Relaxed structures from a DFT study of the reaction CH3* + H* → CH4(g) (recombinative desorption) at two bonded surface atoms (Ga-CH3 and P-H) on otherwise clean In0.5Ga0.5P(110)

They can include metastable forms and reference structures, such as a clean host or a free molecule. Learned potentials proposed many of the starting structures, and made any amorphous part.

A slab (CGa15H16In15P30), relaxed in r2SCAN+rVV10 with the first 24 atoms held:
77
Lattice="12.0094 0 0 0 11.3226 0 0 0 25" pbc="T T F"
H 4.003 1.01 6
H 0 6.672 6
H 4.003 6.672 6
H 0 0.906 6.147
H 8.006 0.906 6.147
H 8.006 6.568 6.147
H 2.002 3.42 6.261
H 6.005 3.42 6.261
H 10.008 3.42 6.261
H 2.002 9.082 6.261
H 6.005 9.082 6.261
H 10.008 9.082 6.261
Ga 0 0 7.429
In 4.003 0 7.429
Ga 8.006 0 7.429
P 2.002 4.246 7.429
P 6.005 4.246 7.429
P 10.008 4.246 7.429
In 0 5.661 7.429
In 4.003 5.661 7.429
Ga 8.006 5.661 7.429
P 2.002 9.907 7.429
P 6.005 9.907 7.429
P 10.008 9.907 7.429
Ga 10.056 2.73 9.334
Ga 1.93 2.78 9.334
P 0.013 1.338 9.391
P 8.124 1.275 9.426
In 6.034 2.717 9.446
P 8.008 6.889 9.389
Ga 1.976 8.48 9.387
P 3.866 1.424 9.474
P 0.106 7.034 9.517
P 3.882 7.097 9.479
In 6.014 8.411 9.453
In 10.013 8.42 9.453
P 10.153 4.112 11.306
P 1.907 4.152 11.288
Ga 0.027 5.566 11.343
Ga 0.016 11.259 11.333
P 1.894 9.765 11.397
P 10.007 10.009 11.424
Ga 8.029 11.307 11.414
In 8.045 5.508 11.471
In 3.978 5.617 11.515
P 6.144 9.848 11.525
In 3.989 11.22 11.466
P 5.986 4.063 11.579
P 0.077 7.004 13.254
P 0.036 1.196 13.358
P 7.892 1.339 13.383
In 2.03 2.747 13.398
Ga 2.012 8.409 13.411
P 4.103 1.364 13.542
In 10.023 2.717 13.477
P 4.036 7.131 13.535
P 7.954 7.068 13.479
Ga 6.029 8.464 13.497
In 10.035 8.513 13.494
Ga 5.979 2.782 13.578
Ga 11.978 10.809 14.917
Ga 8.033 10.898 14.912
In 7.934 5.179 15.147
In 11.872 5.331 15.083
In 4.014 10.726 15.099
P 2.172 4.405 15.352
Ga 4.231 5.713 15.484
P 1.82 9.542 15.495
P 5.833 3.972 15.593
P 6.213 9.611 15.579
P 9.999 9.88 15.667
P 9.999 3.908 15.778
H 2.124 3.518 16.455
C 4.165 6.711 17.179
H 3.291 7.364 17.204
H 5.061 7.324 17.287
H 4.115 6.009 18.013

A slab (Ga15H12In15P30), relaxed in r2SCAN+rVV10 with the first 24 atoms held:
72
Lattice="12.0094 0 0 0 11.3226 0 0 0 25" pbc="T T F"
H 4.003 1.01 6
H 0 6.672 6
H 4.003 6.672 6
H 0 0.906 6.147
H 8.006 0.906 6.147
H 8.006 6.568 6.147
H 2.002 3.42 6.261
H 6.005 3.42 6.261
H 10.008 3.42 6.261
H 2.002 9.082 6.261
H 6.005 9.082 6.261
H 10.008 9.082 6.261
Ga 0 0 7.429
In 4.003 0 7.429
Ga 8.006 0 7.429
P 2.002 4.246 7.429
P 6.005 4.246 7.429
P 10.008 4.246 7.429
In 0 5.661 7.429
In 4.003 5.661 7.429
Ga 8.006 5.661 7.429
P 2.002 9.907 7.429
P 6.005 9.907 7.429
P 10.008 9.907 7.429
Ga 10.058 2.731 9.334
Ga 1.926 2.786 9.348
P 0.014 1.339 9.389
P 8.127 1.271 9.429
In 6.037 2.713 9.444
P 8.012 6.894 9.383
Ga 1.966 8.483 9.386
P 3.864 1.431 9.467
P 0.107 7.027 9.52
P 3.882 7.107 9.472
In 6.021 8.415 9.457
In 10.021 8.424 9.458
P 1.896 4.125 11.33
P 10.159 4.107 11.305
Ga 0.02 11.275 11.34
Ga 0.035 5.565 11.353
P 1.893 9.775 11.388
P 10.016 10.014 11.432
Ga 8.033 11.303 11.419
In 8.053 5.502 11.454
In 3.961 5.596 11.474
P 6.135 9.855 11.526
In 3.982 11.234 11.46
P 5.99 4.061 11.58
P 0.073 6.989 13.266
P 0.049 1.201 13.366
P 7.914 1.328 13.393
P 7.959 7.091 13.438
Ga 1.963 8.421 13.395
P 4.092 1.374 13.528
In 10.04 2.729 13.492
In 2.021 2.792 13.531
P 4.017 7.162 13.511
Ga 6.046 8.475 13.502
In 10.051 8.514 13.504
Ga 5.995 2.738 13.559
Ga 4.026 5.299 14.933
Ga 11.98 10.816 14.928
Ga 8.034 10.883 14.929
In 7.983 5.212 15.094
In 0.05 5.276 15.088
In 4.009 10.747 15.09
P 1.826 9.538 15.487
P 5.854 4.008 15.561
P 6.196 9.603 15.586
P 10.041 3.965 15.746
P 2.178 4.148 15.701
P 10.003 9.876 15.679
